Relaxed structures from a DFT study of BH3 adsorbed on bare NiSi(010), in the setting Pnma, whose b is the shortest axis

They can include metastable forms and reference structures, such as a clean host or a free molecule. Learned potentials proposed many of the starting structures, and made any amorphous part.

A slab (BH3Ni40Si40), relaxed in r2SCAN+rVV10 with the first 32 atoms held:
84
Lattice="10.1792 0 0 0 11.0949 0 0 0 24" pbc="T T F"
Si 4.181 0.468 5
Si 9.271 0.468 5
Si 1.636 2.305 5
Si 6.726 2.305 5
Ni 5.048 3.819 5
Ni 10.138 3.819 5
Ni 2.503 4.502 5
Ni 7.593 4.502 5
Si 4.181 6.016 5
Si 9.271 6.016 5
Si 1.636 7.853 5
Si 6.726 7.853 5
Ni 5.048 9.367 5
Ni 10.138 9.367 5
Ni 2.503 10.049 5
Ni 7.593 10.049 5
Ni 2.586 1.046 6.674
Ni 7.676 1.046 6.674
Ni 0.041 1.728 6.674
Ni 5.131 1.728 6.674
Si 3.453 3.242 6.674
Si 8.543 3.242 6.674
Si 0.908 5.079 6.674
Si 5.998 5.079 6.674
Ni 2.586 6.593 6.674
Ni 7.676 6.593 6.674
Ni 0.041 7.276 6.674
Ni 5.131 7.276 6.674
Si 3.453 8.79 6.674
Si 8.543 8.79 6.674
Si 0.908 10.627 6.674
Si 5.998 10.627 6.674
Si 4.177 0.443 8.327
Si 9.259 0.453 8.316
Si 1.635 2.342 8.316
Si 6.712 2.332 8.321
Ni 10.125 3.83 8.34
Ni 2.494 4.518 8.323
Ni 7.586 4.52 8.332
Si 4.193 6.013 8.333
Si 1.614 7.853 8.327
Si 6.723 7.855 8.336
Ni 5.039 9.35 8.343
Ni 7.582 10.044 8.333
Ni 5.029 3.832 8.361
Si 9.284 6.025 8.361
Ni 10.127 9.354 8.359
Ni 2.491 10.031 8.384
Ni 2.576 1.081 9.966
Ni 7.672 1.069 9.96
Ni 0.027 1.737 9.952
Ni 5.11 1.726 9.972
Si 8.525 3.238 9.997
Si 3.423 3.265 10.035
Si 0.931 5.044 10.049
Si 6.006 5.094 10.03
Ni 2.581 6.585 9.956
Ni 7.675 6.612 10.012
Ni 5.14 7.248 10.037
Si 3.48 8.744 10.046
Si 8.556 8.783 10.03
Si 0.879 10.685 9.997
Si 6.009 10.651 9.998
Ni 0.05 7.229 10.098
Ni 5.018 3.805 11.511
Ni 5.035 9.399 11.538
Ni 10.1 9.428 11.537
Ni 2.469 10.094 11.471
Ni 7.58 10.098 11.535
Si 4.21 0.411 11.604
Si 1.631 2.345 11.612
Si 6.735 2.335 11.619
Ni 10.066 3.768 11.554
Ni 7.532 4.46 11.562
Si 9.238 5.888 11.638
Si 1.659 7.981 11.603
Si 6.766 7.975 11.632
Si 9.3 0.47 11.655
Ni 2.454 4.476 11.672
Si 4.211 5.937 11.674
H 1.971 7.221 13.025
H 1.971 5.229 13.125
B 2.811 6.178 13.106
H 3.184 6.37 14.229

A slab (BH3Ni40Si40), relaxed in rev-vdW-DF2 with the first 32 atoms held:
84
Lattice="10.2708 0 0 0 11.1947 0 0 0 24.216" pbc="T T F"
Si 4.219 0.472 5.045
Si 9.354 0.472 5.045
Si 1.651 2.326 5.045
Si 6.787 2.326 5.045
Ni 5.093 3.853 5.045
Ni 10.229 3.853 5.045
Ni 2.526 4.543 5.045
Ni 7.661 4.543 5.045
Si 4.219 6.07 5.045
Si 9.354 6.07 5.045
Si 1.651 7.924 5.045
Si 6.787 7.924 5.045
Ni 5.093 9.451 5.045
Ni 10.229 9.451 5.045
Ni 2.526 10.139 5.045
Ni 7.661 10.139 5.045
Ni 2.609 1.055 6.734
Ni 7.745 1.055 6.734
Ni 0.041 1.744 6.734
Ni 5.177 1.744 6.734
Si 3.484 3.271 6.734
Si 8.62 3.271 6.734
Si 0.916 5.125 6.734
Si 6.052 5.125 6.734
Ni 2.609 6.652 6.734
Ni 7.745 6.652 6.734
Ni 0.041 7.341 6.734
Ni 5.177 7.341 6.734
Si 3.484 8.869 6.734
Si 8.62 8.869 6.734
Si 0.916 10.723 6.734
Si 6.052 10.723 6.734
Si 9.338 5.948 8.305
Si 4.216 5.95 8.304
Si 1.633 8.044 8.296
Si 6.768 8.046 8.314
Ni 5.076 3.784 8.443
Ni 10.204 3.781 8.431
Ni 2.497 4.471 8.398
Ni 7.634 4.464 8.427
Ni 10.208 9.533 8.437
Ni 2.508 10.213 8.424
Ni 7.647 10.21 8.427
Si 4.183 0.568 8.465
Si 9.337 0.552 8.481
Si 6.766 2.245 8.48
Si 1.624 2.252 8.474
Ni 5.057 9.548 8.477
Ni 2.599 6.652 9.779
Ni 7.744 6.679 9.825
Ni 0.038 7.309 9.809
Ni 5.164 7.329 9.833
Si 0.909 5.159 10.016
Si 6.046 5.189 10.021
Si 3.401 8.779 10.028
Si 8.618 8.813 10.023
Si 8.66 3.323 10.228
Si 3.486 3.374 10.217
Si 6.114 10.677 10.232
Ni 2.561 1.13 10.286
Ni 7.727 1.098 10.282
Ni 0.017 1.686 10.29
Ni 5.138 1.734 10.269
Si 1.023 10.618 10.264
Si 4.141 0.136 11.603
Ni 7.632 4.86 11.633
Ni 5.011 9.135 11.623
Ni 10.226 9.106 11.627
Si 9.341 0.087 11.726
Si 6.756 2.688 11.747
Ni 5.035 4.12 11.678
Ni 10.173 4.133 11.703
Ni 2.483 4.928 11.668
Si 4.343 6.328 11.746
Si 9.432 6.341 11.723
Si 1.675 7.495 11.729
Si 6.848 7.653 11.724
Ni 7.612 9.856 11.701
Si 1.623 2.705 11.776
Ni 2.488 9.713 11.864
B 3.998 10.179 13.304
H 4.285 0.255 13.375
H 2.759 10.081 13.575
H 4.737 9.639 14.083

A slab (BH3Ni40Si40), relaxed in vdW-DF2 with the first 32 atoms held:
84
Lattice="10.5823 0 0 0 11.5342 0 0 0 24.9504" pbc="T T F"
Si 4.347 0.486 5.198
Si 9.638 0.486 5.198
Si 1.701 2.396 5.198
Si 6.992 2.396 5.198
Ni 5.248 3.97 5.198
Ni 10.54 3.97 5.198
Ni 2.602 4.68 5.198
Ni 7.894 4.68 5.198
Si 4.347 6.254 5.198
Si 9.638 6.254 5.198
Si 1.701 8.164 5.198
Si 6.992 8.164 5.198
Ni 5.248 9.738 5.198
Ni 10.54 9.738 5.198
Ni 2.602 10.447 5.198
Ni 7.894 10.447 5.198
Ni 2.688 1.087 6.938
Ni 7.98 1.087 6.938
Ni 0.043 1.796 6.938
Ni 5.334 1.796 6.938
Si 3.59 3.37 6.938
Si 8.881 3.37 6.938
Si 0.944 5.28 6.938
Si 6.236 5.28 6.938
Ni 2.688 6.854 6.938
Ni 7.98 6.854 6.938
Ni 0.043 7.564 6.938
Ni 5.334 7.564 6.938
Si 3.59 9.138 6.938
Si 8.881 9.138 6.938
Si 0.944 11.048 6.938
Si 6.236 11.048 6.938
Si 4.306 0.47 8.636
Si 9.599 0.462 8.646
Si 9.598 6.218 8.627
Si 1.678 8.195 8.642
Si 6.939 8.192 8.637
Si 1.672 2.413 8.653
Si 6.958 2.407 8.653
Ni 5.253 4 8.67
Ni 10.543 3.992 8.663
Ni 7.894 4.641 8.668
Ni 2.607 4.654 8.651
Si 4.311 6.244 8.655
Ni 5.238 9.778 8.668
Ni 10.553 9.771 8.682
Ni 2.611 10.421 8.657
Ni 7.886 10.417 8.665
Ni -0.001 7.51 10.336
Ni 2.661 1.139 10.413
Ni 7.942 1.116 10.384
Ni 0.019 1.726 10.383
Ni 5.303 1.753 10.371
Si 8.906 3.305 10.398
Si 3.609 3.351 10.392
Si 0.978 5.319 10.384
Si 6.248 5.331 10.395
Ni 2.659 6.91 10.365
Ni 7.94 6.905 10.351
Ni 5.29 7.532 10.402
Si 3.6 9.121 10.445
Si 8.897 9.093 10.379
Si 1.022 11.051 10.441
Si 6.239 11.056 10.441
Ni 5.23 3.999 11.924
Ni 10.519 4.003 11.912
Ni 2.581 4.669 11.932
Ni 7.878 4.658 11.904
Ni 10.499 9.736 11.925
Ni 7.893 10.407 11.928
Si 4.312 0.409 11.983
Si 9.626 6.145 12.041
Si 1.62 8.204 12.04
Si 9.626 0.358 12.057
Si 1.682 2.527 12.078
Si 6.981 2.518 12.06
Si 4.342 6.137 12.085
Si 7.006 8.262 12.065
Ni 5.243 9.737 12.068
Ni 2.552 10.351 12.094
B 4.104 10.852 13.764
H 4.838 9.845 13.851
H 2.896 10.536 13.869
H 4.383 0.104 14.617

A slab (BH3Ni40Si40), relaxed in RPBE with the first 32 atoms held:
84
Lattice="10.3644 0 0 0 11.2968 0 0 0 24.4368" pbc="T T F"
Si 4.257 0.476 5.091
Si 9.44 0.476 5.091
Si 1.666 2.347 5.091
Si 6.848 2.347 5.091
Ni 5.14 3.889 5.091
Ni 10.322 3.889 5.091
Ni 2.549 4.584 5.091
Ni 7.731 4.584 5.091
Si 4.257 6.125 5.091
Si 9.44 6.125 5.091
Si 1.666 7.996 5.091
Si 6.848 7.996 5.091
Ni 5.14 9.537 5.091
Ni 10.322 9.537 5.091
Ni 2.549 10.232 5.091
Ni 7.731 10.232 5.091
Ni 2.633 1.065 6.795
Ni 7.816 1.065 6.795
Ni 0.042 1.759 6.795
Ni 5.224 1.759 6.795
Si 3.516 3.301 6.795
Si 8.699 3.301 6.795
Si 0.924 5.171 6.795
Si 6.107 5.171 6.795
Ni 2.633 6.713 6.795
Ni 7.816 6.713 6.795
Ni 0.042 7.408 6.795
Ni 5.224 7.408 6.795
Si 3.516 8.95 6.795
Si 8.699 8.95 6.795
Si 0.924 10.82 6.795
Si 6.107 10.82 6.795
Si 9.435 5.941 8.333
Si 4.262 5.952 8.338
Si 1.658 8.177 8.328
Si 6.834 8.179 8.342
Ni 5.12 3.787 8.533
Ni 10.296 3.78 8.526
Ni 2.513 4.483 8.484
Ni 7.696 4.469 8.515
Ni 10.294 9.654 8.534
Ni 2.528 10.339 8.515
Ni 7.714 10.335 8.527
Si 4.234 0.601 8.556
Si 9.431 0.584 8.57
Si 1.654 2.247 8.565
Si 6.837 2.237 8.573
Ni 5.094 9.668 8.563
Ni 2.617 6.718 9.762
Ni 7.809 6.734 9.783
Ni 0.039 7.373 9.781
Ni 5.205 7.4 9.812
Si 0.902 5.23 10.086
Si 6.079 5.26 10.087
Si 3.418 8.847 10.102
Si 8.677 8.857 10.089
Si 3.532 3.413 10.345
Ni 7.783 1.12 10.428
Ni 2.587 1.151 10.422
Ni 0.008 1.687 10.431
Ni 5.179 1.733 10.417
Si 8.754 3.381 10.371
Si 1.073 10.682 10.414
Si 6.169 10.748 10.376
Si 4.164 0.034 11.708
Ni 7.693 5.042 11.729
Ni 5.053 9.093 11.741
Ni 10.316 9.061 11.718
Si 1.619 2.82 11.836
Si 6.803 2.821 11.812
Ni 5.068 4.258 11.808
Ni 10.258 4.279 11.837
Ni 2.511 5.063 11.751
Si 4.383 6.509 11.808
Si 9.527 6.53 11.784
Si 1.72 7.473 11.787
Si 6.926 7.582 11.782
Ni 7.668 9.831 11.828
Si 9.409 11.266 11.752
Ni 2.518 9.697 12.015
B 4.056 10.189 13.448
H 4.339 0.162 13.493
H 2.828 10.078 13.748
H 4.815 9.667 14.223
